Relaxed structures: Immm Ti3B4(001) on F-43m AlP(110)

6 cells of Ti3B4(001) on 3 of AlP(110), with [010] along [1-1-2]; the film is strained by +4.0% and +2.8% in the plane and −1.0% along its normal. The learned potential PET-MAD placed the film on the substrate, for up to three pairs of terminations. DFT then relaxed up to 6 Å on each side of the interface, with the rest of the substrate held and the rest of the film rigid, and the same atoms of each slab alone.

The interface (30 Al, 48 B, 30 P and 36 Ti atoms), relaxed in r2SCAN+rVV10:
144
Lattice="3.8633 5.4636 0 -7.7267 5.4636 0 0 0 44.8" pbc="T T F"
P -0.005 1.223 6.927
P -3.868 6.686 6.927
P -0.005 6.686 6.927
Al -1.936 2.326 7.535
Al -5.799 7.79 7.535
Al -1.936 7.79 7.535
Al -0.001 0.003 8.949
Al -3.864 5.466 8.949
Al -0.001 5.466 8.949
P -5.797 4.099 9.044
P -1.934 4.099 9.044
P 1.93 4.099 9.044
P 0 1.342 10.942
P -3.863 6.806 10.942
P 0 6.806 10.942
Al -1.93 2.717 10.981
Al -5.794 8.181 10.981
Al -1.93 8.181 10.981
Al 0 0 12.889
P -5.795 4.098 12.889
P -1.932 4.098 12.889
P 1.932 4.098 12.889
Al -3.863 5.464 12.889
Al 0 5.464 12.889
P 0 1.366 14.821
Al -1.932 2.732 14.821
Al 1.932 2.732 14.821
P -3.863 6.83 14.821
P 0 6.83 14.821
Al -1.932 8.195 14.821
Al 0 0 16.752
P -5.795 4.098 16.752
P -1.932 4.098 16.752
P 1.932 4.098 16.752
Al -3.863 5.464 16.752
Al 0 5.464 16.752
P 0 1.366 18.684
Al -1.932 2.732 18.684
Al 1.932 2.732 18.684
P -3.863 6.83 18.684
P 0 6.83 18.684
Al -1.932 8.195 18.684
P -5.714 4.148 20.631
P -1.966 4.079 20.594
P 1.897 4.107 20.625
Al -0.05 5.439 20.579
Al -3.845 10.852 20.565
Al -3.815 5.538 20.656
Al -1.964 2.539 22.373
P 0.024 1.278 22.458
P -0.072 6.729 22.533
P -3.805 7.087 22.492
Al 1.867 2.773 22.585
Al -1.792 8.37 22.642
P -1.937 3.606 24.371
Al -0.726 5.544 24.547
Al -0.181 0.68 24.709
Al -3.292 6.837 24.741
P 1.797 3.463 24.934
P -5.441 4.288 24.938
Ti -0.496 2.991 26.246
Ti -3.117 4.643 26.242
Ti 1.412 5.665 26.303
Ti -5.647 6.589 26.273
Ti -1.154 7.514 26.301
Ti -3.75 9.285 26.289
B -0.19 0.672 26.983
B -5.357 4.293 27.042
B -0.834 5.216 27.037
B -3.42 7.026 27.015
B -2.816 2.439 27.076
B 1.75 3.401 27.07
B -1.489 1.581 27.879
B -4.066 3.372 27.92
B 0.451 4.316 27.9
B -6.637 5.214 27.883
B -2.132 6.106 27.875
B -4.701 7.937 27.902
Ti 0.767 2.029 28.744
Ti -1.811 3.838 28.768
Ti 2.705 4.767 28.761
Ti -4.381 5.659 28.755
Ti 0.121 6.572 28.782
Ti -2.45 8.396 28.76
B -1.479 1.569 29.654
B -4.069 3.395 29.668
B 0.447 4.295 29.663
B -6.636 5.214 29.65
B -2.138 6.117 29.653
B -4.703 7.939 29.658
B -0.197 0.66 30.567
B -2.771 2.481 30.571
B 1.734 3.388 30.573
B -5.35 4.301 30.573
B -0.844 5.209 30.572
B -3.418 7.027 30.572
Ti -0.521 2.934 31.27
Ti -3.096 4.755 31.27
Ti 1.411 5.666 31.27
Ti -5.672 6.577 31.27
Ti -1.164 7.487 31.27
Ti -3.74 9.309 31.27
Ti -0.198 0.657 33.046
Ti -2.773 2.478 33.046
Ti 1.734 3.389 33.046
Ti -5.349 4.3 33.046
Ti -0.841 5.21 33.046
Ti -3.417 7.032 33.046
B -0.518 2.936 33.736
B -3.094 4.758 33.736
B 1.413 5.668 33.736
B -5.67 6.579 33.736
B -1.162 7.489 33.736
B -3.738 9.31 33.736
B 0.768 2.025 34.643
B -1.808 3.846 34.643
B 2.699 4.757 34.643
B -4.383 5.667 34.643
B 0.124 6.578 34.643
B -2.452 8.399 34.643
Ti -1.486 1.57 35.539
Ti -4.062 3.391 35.539
Ti 0.445 4.302 35.539
Ti -6.638 5.212 35.539
Ti -2.13 6.123 35.539
Ti -4.706 7.944 35.539
B 0.768 2.026 36.395
B -1.808 3.847 36.395
B 2.699 4.758 36.395
B -4.383 5.668 36.395
B 0.124 6.579 36.395
B -2.452 8.4 36.395
B -0.519 2.937 37.324
B -3.095 4.758 37.324
B 1.412 5.669 37.324
B -5.67 6.579 37.324
B -1.163 7.49 37.324
B -3.739 9.311 37.324
Ti -0.199 0.661 37.932
Ti -2.775 2.482 37.932
Ti 1.733 3.392 37.932
Ti -5.35 4.303 37.932
Ti -0.843 5.214 37.932
Ti -3.418 7.035 37.932

The strained slab of Immm Ti3B4(001) alone (48 B and 36 Ti atoms), relaxed in r2SCAN+rVV10:
84
Lattice="3.8633 5.4636 0 -7.7267 5.4636 0 0 0 25.6" pbc="T T F"
Ti -0.509 2.95 6.985
Ti -3.084 4.771 6.985
Ti 1.423 5.681 6.985
Ti -5.66 6.592 6.985
Ti -1.153 7.503 6.985
Ti -3.728 9.324 6.985
B -0.187 0.673 7.64
B -2.762 2.494 7.64
B 1.745 3.405 7.64
B -5.338 4.316 7.64
B -0.831 5.226 7.64
B -3.406 7.047 7.64
B -1.475 1.584 8.539
B -4.05 3.405 8.539
B 0.457 4.316 8.539
B -6.626 5.226 8.539
B -2.118 6.137 8.539
B -4.694 7.958 8.539
Ti 0.779 2.039 9.414
Ti -1.796 3.86 9.414
Ti 2.711 4.771 9.414
Ti -4.372 5.681 9.414
Ti 0.135 6.592 9.414
Ti -2.44 8.413 9.414
B -1.475 1.584 10.308
B -4.05 3.405 10.308
B 0.457 4.316 10.308
B -6.626 5.226 10.308
B -2.118 6.137 10.308
B -4.694 7.958 10.308
B -0.187 0.673 11.226
B -2.762 2.494 11.226
B 1.745 3.405 11.226
B -5.338 4.316 11.226
B -0.831 5.226 11.226
B -3.406 7.047 11.226
Ti -0.509 2.95 11.913
Ti -3.084 4.771 11.913
Ti 1.423 5.681 11.913
Ti -5.66 6.592 11.913
Ti -1.153 7.503 11.913
Ti -3.728 9.324 11.913
Ti -0.186 0.673 13.688
Ti -2.761 2.494 13.688
Ti 1.746 3.405 13.688
Ti -5.337 4.315 13.688
Ti -0.83 5.226 13.688
Ti -3.405 7.047 13.688
B -0.507 2.952 14.379
B -3.082 4.773 14.379
B 1.425 5.684 14.379
B -5.658 6.594 14.379
B -1.151 7.505 14.379
B -3.726 9.326 14.379
B 0.779 2.04 15.286
B -1.796 3.861 15.286
B 2.711 4.772 15.286
B -4.372 5.683 15.286
B 0.136 6.593 15.286
B -2.44 8.414 15.286
Ti -1.475 1.585 16.182
Ti -4.05 3.407 16.182
Ti 0.457 4.317 16.182
Ti -6.626 5.228 16.182
Ti -2.119 6.138 16.182
Ti -4.694 7.96 16.182
B 0.779 2.041 17.038
B -1.796 3.862 17.038
B 2.711 4.773 17.038
B -4.372 5.684 17.038
B 0.135 6.594 17.038
B -2.44 8.415 17.038
B -0.508 2.952 17.967
B -3.083 4.773 17.967
B 1.424 5.684 17.967
B -5.659 6.595 17.967
B -1.152 7.505 17.967
B -3.727 9.326 17.967
Ti -0.187 0.676 18.575
Ti -2.763 2.497 18.575
Ti 1.744 3.408 18.575
Ti -5.338 4.319 18.575
Ti -0.831 5.229 18.575
Ti -3.407 7.05 18.575
